Relaxed structures: Im-3m Li(110) on R-3m HgIn(11-20)

16 cells of Li(110) on 5 of HgIn(11-20), with [1-11] along [2-201]; the film is strained by +0.7% and +0.0% in the plane and −0.1% along its normal. The learned potential PET-MAD placed the film on the substrate, for up to three pairs of terminations. DFT then relaxed up to 6 Å on each side of the interface, with the rest of the substrate held and the rest of the film rigid, and the same atoms of each slab alone.

The interface (Hg35In35Li80), relaxed in r2SCAN+rVV10:
150
Lattice="2.0195 5.7083 0 -22.0609 5.7083 0 0 0 35.84" pbc="T T F"
Hg -0.002 0.009 6.984
Hg -17.247 5.718 6.984
Hg -12.431 5.718 6.984
Hg -7.615 5.718 6.984
Hg -2.799 5.718 6.984
In -8.616 2.861 7.144
In -3.8 2.861 7.144
In -21.045 8.569 7.144
In -16.229 8.569 7.144
In -11.412 8.569 7.144
Hg -11.024 2.863 8.854
Hg -6.208 2.863 8.854
Hg -1.392 2.863 8.854
In -19.651 5.717 8.892
In -14.835 5.717 8.892
In -10.019 5.717 8.892
In -5.203 5.717 8.892
In -0.387 5.717 8.892
Hg -18.637 8.571 8.854
Hg -13.821 8.571 8.854
Hg 0.001 0.002 10.674
In -8.617 2.854 10.679
In -3.801 2.854 10.679
Hg -17.244 5.71 10.674
Hg -12.428 5.71 10.674
Hg -7.612 5.71 10.674
Hg -2.795 5.71 10.674
In -21.046 8.562 10.679
In -16.23 8.562 10.679
In -11.414 8.562 10.679
Hg -11.03 2.854 12.435
Hg -6.214 2.854 12.435
Hg -1.398 2.854 12.435
In -19.653 5.708 12.435
In -14.837 5.708 12.435
In -10.021 5.708 12.435
In -5.205 5.708 12.435
In -0.389 5.708 12.435
Hg -18.643 8.562 12.435
Hg -13.827 8.562 12.435
In -8.66 3.311 14.145
In -3.773 2.464 14.175
Hg -12.491 5.518 14.175
In -21.1 8.287 14.212
In -11.465 8.412 14.191
Hg -20.027 11.119 14.204
Hg -17.176 5.309 14.319
Hg -2.62 5.257 14.271
In -16.237 8.181 14.352
Hg -8.098 6.297 14.611
In -5.216 5.952 15.505
Hg -6.223 3.153 15.831
In -19.615 5.828 16.006
In -0.13 5.762 16.12
Hg -18.759 8.768 16.092
Hg -1.219 2.951 16.178
In -13.733 7.186 16.36
Hg -14.798 4.341 16.459
In -10.744 6.042 16.475
Hg -11.831 3.218 16.663
In -9.016 2.345 17.139
In -3.824 2.385 17.395
Hg -2.88 5.272 17.496
In -16.332 8.025 17.541
Hg -8.029 5.201 17.555
Hg -17.323 5.159 17.78
In -21.076 7.968 17.885
Hg -20.119 10.849 18.127
Li -5.451 4.583 18.162
Li -4.436 7.35 18.169
Li -10.361 4.265 18.812
Li -9.426 7.141 18.834
Li -0.581 4.388 18.878
Li -14.737 5.887 18.884
Li -13.711 8.743 18.905
Li -1.534 1.514 18.963
Li -19.738 5.886 19.064
Li -18.73 8.803 19.061
Hg -12.066 6.515 19.333
In -13.028 3.675 19.457
Li -6.857 6.597 19.643
Li -7.76 3.656 19.681
Li -3.327 3.834 19.763
Li -2.312 6.676 19.767
Li -17.162 6.681 19.943
Li -16.136 9.483 19.947
Li 0.82 2.348 21.063
Li 1.83 5.198 21.122
Li -10.316 5.445 21.467
Li -4.463 5.679 21.643
Li -12.242 8.098 21.626
Li -9.208 8.282 21.574
Li -5.415 2.8 21.681
Li -13.25 5.356 21.654
Li -2.288 2.126 21.83
Li -16.143 4.858 21.791
Li -1.295 4.977 21.836
Li -19.195 5.501 21.932
Li -15.238 7.752 21.895
Li -18.238 8.368 21.919
Li -8.398 2.38 22.049
Li -7.442 5.25 22.034
Li -1.245 1 24.203
Li -12.276 3.855 24.203
Li -9.266 3.855 24.203
Li -6.255 3.855 24.203
Li -3.245 3.855 24.203
Li -0.235 3.855 24.203
Li -20.296 6.709 24.203
Li -17.286 6.709 24.203
Li -14.276 6.709 24.203
Li -11.266 6.709 24.203
Li -8.256 6.709 24.203
Li -5.246 6.709 24.203
Li -2.236 6.709 24.203
Li -19.286 9.563 24.203
Li -16.276 9.563 24.203
Li -13.266 9.563 24.203
Li -8.266 2.429 26.617
Li -5.256 2.429 26.617
Li -2.246 2.429 26.617
Li 0.764 2.429 26.617
Li -19.296 5.284 26.617
Li -16.286 5.284 26.617
Li -13.276 5.284 26.617
Li -10.266 5.283 26.617
Li -7.256 5.284 26.617
Li -4.246 5.284 26.617
Li -1.236 5.284 26.617
Li 1.774 5.284 26.617
Li -18.287 8.138 26.617
Li -15.277 8.138 26.617
Li -12.267 8.138 26.617
Li -9.256 8.138 26.617
Li -1.242 1.008 28.978
Li -12.273 3.862 28.978
Li -9.263 3.862 28.978
Li -6.253 3.862 28.978
Li -3.243 3.862 28.978
Li -0.233 3.862 28.978
Li -20.293 6.716 28.978
Li -17.283 6.716 28.978
Li -14.273 6.716 28.978
Li -11.263 6.716 28.978
Li -8.253 6.716 28.978
Li -5.243 6.716 28.978
Li -2.233 6.716 28.978
Li -19.283 9.57 28.978
Li -16.273 9.57 28.978
Li -13.263 9.57 28.978

The strained slab of Im-3m Li(110) alone (Li80), relaxed in r2SCAN+rVV10:
80
Lattice="2.0195 5.7083 0 -22.0609 5.7083 0 0 0 23.04" pbc="T T F"
Li -1.234 0.983 6.749
Li -12.265 3.837 6.749
Li -9.255 3.837 6.749
Li -6.245 3.837 6.749
Li -3.235 3.837 6.749
Li -0.225 3.837 6.749
Li -20.285 6.691 6.749
Li -17.275 6.691 6.749
Li -14.265 6.691 6.749
Li -11.255 6.691 6.749
Li -8.245 6.691 6.749
Li -5.235 6.691 6.749
Li -2.225 6.691 6.749
Li -19.275 9.545 6.749
Li -16.265 9.545 6.749
Li -13.255 9.545 6.749
Li -8.256 2.405 9.108
Li -5.246 2.405 9.108
Li -2.236 2.405 9.108
Li 0.774 2.405 9.108
Li -19.287 5.259 9.108
Li -16.277 5.259 9.108
Li -13.267 5.259 9.108
Li -10.256 5.259 9.108
Li -7.246 5.259 9.108
Li -4.236 5.259 9.108
Li -1.226 5.259 9.108
Li 1.784 5.259 9.108
Li -18.277 8.113 9.108
Li -15.267 8.113 9.108
Li -12.257 8.113 9.108
Li -9.247 8.113 9.108
Li -1.237 0.975 11.517
Li -12.267 3.829 11.517
Li -9.257 3.829 11.517
Li -6.247 3.829 11.517
Li -3.237 3.829 11.517
Li -0.227 3.829 11.517
Li -20.288 6.683 11.517
Li -17.277 6.683 11.517
Li -14.267 6.683 11.517
Li -11.257 6.683 11.517
Li -8.247 6.683 11.517
Li -5.237 6.683 11.517
Li -2.227 6.683 11.517
Li -19.278 9.537 11.517
Li -16.268 9.537 11.517
Li -13.258 9.537 11.517
Li -8.257 2.404 13.931
Li -5.247 2.404 13.931
Li -2.237 2.404 13.931
Li 0.773 2.404 13.931
Li -19.288 5.258 13.931
Li -16.278 5.258 13.931
Li -13.268 5.258 13.931
Li -10.258 5.258 13.931
Li -7.247 5.258 13.931
Li -4.237 5.258 13.931
Li -1.227 5.258 13.931
Li 1.783 5.258 13.931
Li -18.278 8.112 13.931
Li -15.268 8.112 13.931
Li -12.258 8.112 13.931
Li -9.248 8.112 13.931
Li -1.234 0.982 16.291
Li -12.264 3.836 16.291
Li -9.254 3.836 16.291
Li -6.244 3.836 16.291
Li -3.234 3.836 16.291
Li -0.224 3.836 16.291
Li -20.285 6.691 16.291
Li -17.274 6.691 16.291
Li -14.264 6.691 16.291
Li -11.254 6.691 16.291
Li -8.244 6.691 16.291
Li -5.234 6.691 16.291
Li -2.224 6.691 16.291
Li -19.275 9.545 16.291
Li -16.265 9.545 16.291
Li -13.255 9.545 16.291
